Relaxed structures: Pm-3m SrTiO3(110) on Pnma GdScO3(100)

2 cells of SrTiO3(110) on 1 of GdScO3(100), with [1-10] along [001]; the film is strained by +1.4% and −1.2% in the plane and +0.1% along its normal. The learned potential PET-MAD placed the film on the substrate, for up to three pairs of terminations. DFT then relaxed up to 6 Å on each side of the interface, with the rest of the substrate held and the rest of the film rigid, and the same atoms of each slab alone.

The interface (14 Gd, 84 O, 14 Sc, 14 Sr and 14 Ti atoms), relaxed in r2SCAN+rVV10:
140
Lattice="5.4513 0 0 0 7.9097 0 0 0 51.84" pbc="T T F"
O 3.458 0.139 6.788
O 3.458 3.818 6.787
O 0.577 1.98 7.234
Gd 2.818 5.934 7.468
Sc 5.276 0.117 7.64
Sc 5.275 3.841 7.639
Gd 2.663 1.981 7.781
O 4.933 5.934 7.806
O 1.576 4.501 8.73
O 1.577 7.364 8.73
O 4.427 0.512 9.384
O 4.426 3.441 9.382
O 2.001 1.978 10.056
Gd 0.15 5.933 10.057
Sc 2.69 0.018 10.408
Sc 2.69 3.937 10.409
O 3.405 5.933 10.651
Gd 5.339 1.978 10.799
O 1.065 4.496 11.562
O 1.067 7.369 11.562
O 3.767 0.512 12.153
O 3.767 3.443 12.153
Gd 2.626 5.932 12.908
O 0.68 1.977 12.967
Sc 0 0 13.266
Sc 0 3.955 13.266
Gd 2.825 1.977 13.624
O 4.771 5.932 13.566
O 1.685 4.467 14.38
O 1.685 7.398 14.38
O 4.41 0.512 15.023
O 4.41 3.443 15.023
O 2.046 1.977 15.837
Gd 0.1 5.932 15.778
Sc 2.726 0 16.136
Sc 2.726 3.955 16.136
O 3.406 5.932 16.436
Gd 5.352 1.977 16.494
O 1.041 4.467 17.25
O 1.041 7.398 17.25
O 3.767 0.512 17.893
O 3.767 3.443 17.893
Gd 2.626 5.932 18.648
O 0.68 1.977 18.707
Sc 0 0 19.006
Sc 0 3.955 19.006
O 4.771 5.932 19.306
Gd 2.825 1.977 19.364
O 1.685 4.467 20.12
O 1.685 7.398 20.12
O 4.414 0.51 20.746
O 4.414 3.444 20.746
Gd 0.111 5.933 21.522
O 2.056 1.978 21.586
Sc 2.739 3.96 21.861
Sc 2.738 7.904 21.86
Gd 5.345 1.977 22.23
O 3.408 5.932 22.196
O 1.086 4.474 22.992
O 1.083 7.397 22.992
O 3.803 0.528 23.562
O 3.805 3.425 23.565
Gd 2.649 5.936 24.424
O 0.632 1.98 24.499
Sc 5.445 3.992 24.692
Sc 5.439 7.876 24.695
O 4.828 5.935 24.918
Gd 2.817 1.972 25.047
O 1.711 4.31 25.869
O 1.701 7.581 25.867
O 4.23 0.396 26.32
O 4.253 3.578 26.326
O 2.443 2.017 27.414
Sr 0.093 5.911 27.435
Ti 2.797 3.941 27.48
Ti 2.806 7.822 27.481
O 3.021 5.952 27.591
Sr 0.017 1.964 27.713
O 1.294 4.085 28.77
O 1.31 7.817 28.76
O 4.028 0.157 28.991
O 4.012 3.835 28.99
Sr 2.76 5.911 30.249
O 5.393 5.955 30.247
O 0.147 2.007 30.287
Sr 2.759 1.959 30.298
Ti 0.035 3.925 30.255
Ti 0.027 7.851 30.251
O 1.454 4.015 31.584
O 1.458 7.881 31.578
O 4.191 0.045 31.688
O 4.185 3.948 31.686
Ti 2.775 0.009 33.01
Sr 0.049 1.986 33.01
O 2.775 1.986 33.01
Ti 2.775 3.964 33.01
Sr 0.049 5.941 33.01
O 2.775 5.941 33.01
O 1.412 0.009 34.391
O 4.138 0.009 34.391
O 1.412 3.964 34.391
O 4.138 3.964 34.391
Ti 0.049 0.009 35.772
O 0.049 1.986 35.772
Sr 2.775 1.986 35.772
Ti 0.049 3.964 35.772
O 0.049 5.941 35.772
Sr 2.775 5.941 35.772
O 1.412 0.009 37.153
O 4.138 0.009 37.153
O 1.412 3.964 37.153
O 4.138 3.964 37.153
Ti 2.775 0.009 38.534
Sr 0.049 1.986 38.534
O 2.775 1.986 38.534
Ti 2.775 3.964 38.534
Sr 0.049 5.941 38.534
O 2.775 5.941 38.534
O 1.412 0.009 39.915
O 4.138 0.009 39.915
O 1.412 3.964 39.915
O 4.138 3.964 39.915
Ti 0.101 0.006 41.309
O 0.042 1.988 41.294
Sr 2.797 1.985 41.253
Ti 0.101 3.961 41.309
O 0.042 5.943 41.294
Sr 2.797 5.94 41.253
O 3.942 0.009 42.511
O 3.942 3.964 42.511
O 1.207 0.01 42.816
O 1.207 3.965 42.816
Sr 0.09 1.988 44.034
Sr 0.09 5.943 44.034
Ti 3.01 0.014 44.055
Ti 3.01 3.969 44.055
O 2.622 1.986 44.158
O 2.622 5.941 44.158
O 4.405 0.008 45.1
O 4.405 3.963 45.1

The strained slab of Pm-3m SrTiO3(110) alone (42 O, 14 Sr and 14 Ti atoms), relaxed in r2SCAN+rVV10:
70
Lattice="5.4513 0 0 0 7.9097 0 0 0 32" pbc="T T F"
O 4.337 0.007 6.692
O 4.337 3.963 6.692
Ti 2.947 0.008 7.746
Sr 0.029 1.987 7.716
O 2.581 1.984 7.657
Ti 2.948 3.963 7.746
Sr 0.029 5.942 7.716
O 2.581 5.938 7.656
O 1.136 0.004 8.914
O 1.136 3.958 8.914
O 3.874 0.004 9.3
O 3.874 3.96 9.3
Ti 0.067 0.035 10.452
O 0 1.976 10.463
Sr 2.757 1.992 10.518
Ti 0.067 3.99 10.452
O 0.001 5.931 10.464
Sr 2.757 5.947 10.518
O 1.44 0.004 11.773
O 1.44 3.958 11.773
O 4.167 0.002 11.922
O 4.167 3.957 11.922
Ti 2.768 0.006 13.227
Sr 0.043 1.984 13.227
O 2.768 1.984 13.227
Ti 2.768 3.961 13.227
Sr 0.043 5.939 13.227
O 2.768 5.939 13.227
O 1.406 0.006 14.608
O 4.131 0.006 14.608
O 1.406 3.961 14.608
O 4.131 3.961 14.608
Ti 0.043 0.006 15.989
O 0.043 1.984 15.989
Sr 2.768 1.984 15.989
Ti 0.043 3.961 15.989
O 0.043 5.939 15.989
Sr 2.768 5.939 15.989
O 1.406 0.006 17.37
O 4.131 0.006 17.37
O 1.406 3.961 17.37
O 4.131 3.961 17.37
Ti 2.768 0.006 18.751
Sr 0.043 1.984 18.751
O 2.768 1.984 18.751
Ti 2.768 3.961 18.751
Sr 0.043 5.939 18.751
O 2.768 5.939 18.751
O 1.406 0.006 20.133
O 4.131 0.006 20.133
O 1.406 3.961 20.133
O 4.131 3.961 20.133
Ti 0.095 0.004 21.527
O 0.035 1.985 21.512
Sr 2.791 1.983 21.471
Ti 0.095 3.958 21.527
O 0.035 5.94 21.512
Sr 2.791 5.937 21.471
O 3.935 0.007 22.728
O 3.935 3.961 22.728
O 1.201 0.007 23.033
O 1.201 3.962 23.033
Ti 3.004 0.011 24.272
Sr 0.084 1.986 24.251
Ti 3.004 3.966 24.272
Sr 0.084 5.941 24.251
O 2.616 1.983 24.375
O 2.616 5.938 24.375
O 4.399 0.006 25.317
O 4.399 3.961 25.317
